Relaxed structures from a DFT study of atomic H adsorbed on bare Pd(111)

They can include metastable forms and reference structures, such as a clean host or a free molecule. Learned potentials proposed many of the starting structures, and made any amorphous part.

A slab (HPd64), relaxed in r2SCAN+rVV10 with the first 32 atoms held:
65
Lattice="11.0037 0 0 -5.5019 9.5295 0 0 0 24" pbc="T T F"
Pd 0 1.589 5
Pd 2.751 1.589 5
Pd 5.503 1.589 5
Pd 8.254 1.589 5
Pd -1.375 3.971 5
Pd 1.375 3.971 5
Pd 4.127 3.971 5
Pd 6.878 3.971 5
Pd -2.751 6.354 5
Pd 0 6.354 5
Pd 2.751 6.354 5
Pd 5.503 6.354 5
Pd -4.127 8.736 5
Pd -1.375 8.736 5
Pd 1.375 8.736 5
Pd 4.127 8.736 5
Pd 1.375 0.794 7.246
Pd 4.127 0.794 7.246
Pd 6.878 0.794 7.246
Pd 9.629 0.794 7.246
Pd 0 3.177 7.246
Pd 2.751 3.177 7.246
Pd 5.503 3.177 7.246
Pd 8.254 3.177 7.246
Pd -1.375 5.559 7.246
Pd 1.375 5.559 7.246
Pd 4.127 5.559 7.246
Pd 6.878 5.559 7.246
Pd -2.751 7.942 7.246
Pd 0 7.942 7.246
Pd 2.751 7.942 7.246
Pd 5.503 7.942 7.246
Pd -0.001 0.001 9.479
Pd 5.5 0 9.493
Pd 8.247 -0.001 9.485
Pd -1.377 2.383 9.478
Pd 1.375 2.383 9.479
Pd 4.125 2.383 9.479
Pd 6.876 2.383 9.478
Pd -2.753 4.766 9.479
Pd -0.002 4.771 9.485
Pd 2.75 4.766 9.479
Pd 5.501 4.766 9.479
Pd -4.128 7.148 9.479
Pd -1.376 7.149 9.493
Pd 1.374 7.148 9.491
Pd 4.125 7.148 9.478
Pd -2.747 9.527 9.485
Pd 0.005 1.585 11.737
Pd 2.751 1.59 11.739
Pd 5.503 1.604 11.739
Pd 8.259 1.588 11.735
Pd -1.372 3.965 11.735
Pd 1.382 3.966 11.735
Pd 4.131 3.969 11.736
Pd 6.882 3.967 11.735
Pd -2.764 6.344 11.739
Pd 2.771 6.341 11.741
Pd 5.505 6.349 11.737
Pd -4.128 8.734 11.739
Pd 4.133 8.732 11.735
Pd 0.007 6.322 11.77
Pd 1.405 8.745 11.77
Pd -1.401 8.75 11.776
H -0.004 7.944 12.552

A slab (HPd64), relaxed in rev-vdW-DF2 with the first 32 atoms held:
65
Lattice="11.0752 0 0 -5.5376 9.5914 0 0 0 24.156" pbc="T T F"
Pd 0 1.599 5.033
Pd 2.769 1.599 5.033
Pd 5.539 1.599 5.033
Pd 8.308 1.599 5.033
Pd -1.384 3.997 5.033
Pd 1.384 3.997 5.033
Pd 4.154 3.997 5.033
Pd 6.923 3.997 5.033
Pd -2.769 6.395 5.033
Pd 0 6.395 5.033
Pd 2.769 6.395 5.033
Pd 5.539 6.395 5.033
Pd -4.154 8.793 5.033
Pd -1.384 8.793 5.033
Pd 1.384 8.793 5.033
Pd 4.154 8.793 5.033
Pd 1.384 0.799 7.293
Pd 4.154 0.799 7.293
Pd 6.923 0.799 7.293
Pd 9.692 0.799 7.293
Pd 0 3.198 7.293
Pd 2.769 3.198 7.293
Pd 5.539 3.198 7.293
Pd 8.308 3.198 7.293
Pd -1.384 5.595 7.293
Pd 1.384 5.595 7.293
Pd 4.154 5.595 7.293
Pd 6.923 5.595 7.293
Pd -2.769 7.994 7.293
Pd 0 7.994 7.293
Pd 2.769 7.994 7.293
Pd 5.539 7.994 7.293
Pd 2.771 -0.001 9.544
Pd 8.3 0 9.545
Pd 11.073 0.002 9.54
Pd -1.387 2.4 9.538
Pd 1.382 2.4 9.539
Pd 4.15 2.4 9.539
Pd 6.919 2.4 9.538
Pd -0.003 4.803 9.545
Pd 2.766 4.798 9.539
Pd 5.535 4.798 9.539
Pd 8.304 4.798 9.538
Pd -4.156 7.196 9.539
Pd 4.151 7.196 9.539
Pd 5.535 0.001 9.552
Pd -1.386 7.196 9.552
Pd 1.382 7.196 9.55
Pd 0.004 1.597 11.808
Pd 2.768 1.602 11.81
Pd 5.538 1.616 11.81
Pd 8.313 1.6 11.806
Pd -1.382 3.993 11.806
Pd 1.39 3.994 11.807
Pd 4.157 3.997 11.808
Pd 6.926 3.995 11.806
Pd -2.782 6.387 11.81
Pd 0.006 6.366 11.841
Pd 2.789 6.385 11.811
Pd 5.54 6.393 11.808
Pd -4.155 8.793 11.81
Pd -1.41 8.808 11.843
Pd 1.413 8.802 11.841
Pd 4.159 8.79 11.807
H -0.007 7.999 12.635

A slab (HPd64), relaxed in vdW-DF2 with the first 32 atoms held:
65
Lattice="11.5682 0 0 -5.7841 10.0183 0 0 0 25.2312" pbc="T T F"
Pd 0 1.671 5.256
Pd 2.892 1.671 5.256
Pd 5.785 1.671 5.256
Pd 8.677 1.671 5.256
Pd -1.446 4.175 5.256
Pd 1.445 4.175 5.256
Pd 4.339 4.175 5.256
Pd 7.231 4.175 5.256
Pd -2.892 6.68 5.256
Pd 0 6.68 5.256
Pd 2.892 6.68 5.256
Pd 5.785 6.68 5.256
Pd -4.339 9.184 5.256
Pd -1.446 9.184 5.256
Pd 1.445 9.184 5.256
Pd 4.339 9.184 5.256
Pd 1.445 0.835 7.618
Pd 4.339 0.835 7.618
Pd 7.231 0.835 7.618
Pd 10.123 0.835 7.618
Pd 0 3.34 7.618
Pd 2.892 3.34 7.618
Pd 5.785 3.34 7.618
Pd 8.677 3.34 7.618
Pd -1.446 5.844 7.618
Pd 1.445 5.844 7.618
Pd 4.339 5.844 7.618
Pd 7.231 5.844 7.618
Pd -2.892 8.349 7.618
Pd 0 8.349 7.618
Pd 2.892 8.349 7.618
Pd 5.785 8.349 7.618
Pd 2.885 0.004 9.966
Pd 5.773 0.006 9.974
Pd 8.662 0.006 9.965
Pd 11.558 0.006 9.962
Pd 1.436 2.511 9.96
Pd 4.327 2.511 9.959
Pd 7.219 2.511 9.959
Pd 10.111 2.512 9.959
Pd -0.012 5.019 9.965
Pd 2.881 5.016 9.959
Pd 5.774 5.016 9.959
Pd 8.665 5.016 9.959
Pd -1.455 7.521 9.974
Pd 1.435 7.521 9.971
Pd 4.328 7.521 9.959
Pd 7.219 7.521 9.959
Pd -0.01 1.677 12.329
Pd 2.874 1.684 12.332
Pd 5.766 1.701 12.328
Pd 8.666 1.68 12.326
Pd -1.46 4.18 12.326
Pd 1.435 4.182 12.328
Pd 4.327 4.184 12.328
Pd 7.22 4.181 12.327
Pd -2.926 6.681 12.328
Pd 2.901 6.676 12.332
Pd 5.771 6.686 12.328
Pd -4.359 9.194 12.332
Pd 4.327 9.191 12.328
Pd -0.007 6.65 12.368
Pd -1.499 9.215 12.376
Pd 1.469 9.205 12.368
H -0.031 8.369 13.048

A slab (HPd64), relaxed in RPBE with the first 32 atoms held:
65
Lattice="11.2557 0 0 -5.6278 9.7477 0 0 0 24.5496" pbc="T T F"
Pd 0 1.625 5.114
Pd 2.814 1.625 5.114
Pd 5.629 1.625 5.114
Pd 8.443 1.625 5.114
Pd -1.406 4.062 5.114
Pd 1.407 4.062 5.114
Pd 4.221 4.062 5.114
Pd 7.036 4.062 5.114
Pd -2.814 6.5 5.114
Pd 0 6.5 5.114
Pd 2.814 6.5 5.114
Pd 5.629 6.5 5.114
Pd -4.221 8.936 5.114
Pd -1.407 8.936 5.114
Pd 1.407 8.936 5.114
Pd 4.221 8.936 5.114
Pd 1.407 0.812 7.412
Pd 4.221 0.812 7.412
Pd 7.035 0.812 7.412
Pd 9.85 0.812 7.412
Pd 0 3.25 7.412
Pd 2.814 3.25 7.412
Pd 5.629 3.25 7.412
Pd 8.443 3.25 7.412
Pd -1.407 5.686 7.412
Pd 1.406 5.686 7.412
Pd 4.221 5.686 7.412
Pd 7.035 5.686 7.412
Pd -2.814 8.124 7.412
Pd 0 8.124 7.412
Pd 2.814 8.124 7.412
Pd 5.629 8.124 7.412
Pd 2.812 0.001 9.698
Pd 5.621 0.004 9.705
Pd 8.431 0.002 9.698
Pd 11.249 0.004 9.693
Pd 1.401 2.441 9.692
Pd 4.214 2.441 9.692
Pd 7.029 2.441 9.691
Pd 9.842 2.441 9.691
Pd -0.007 4.883 9.698
Pd 2.808 4.878 9.691
Pd 5.622 4.878 9.691
Pd 8.435 4.878 9.691
Pd -1.413 7.315 9.705
Pd 1.401 7.315 9.702
Pd 4.215 7.315 9.691
Pd 7.028 7.315 9.692
Pd -0.005 1.628 11.996
Pd 2.804 1.632 11.998
Pd 8.438 1.63 11.993
Pd 5.618 1.65 11.996
Pd -1.413 4.064 11.993
Pd 1.402 4.066 11.994
Pd 4.215 4.067 11.995
Pd 7.03 4.066 11.993
Pd -2.84 6.496 11.996
Pd -0.003 6.481 12.033
Pd 2.826 6.493 11.999
Pd 5.621 6.503 11.995
Pd -4.231 8.942 11.998
Pd 1.421 8.949 12.033
Pd 4.216 8.939 11.994
Pd -1.438 8.955 12.037
H -0.016 8.135 12.789
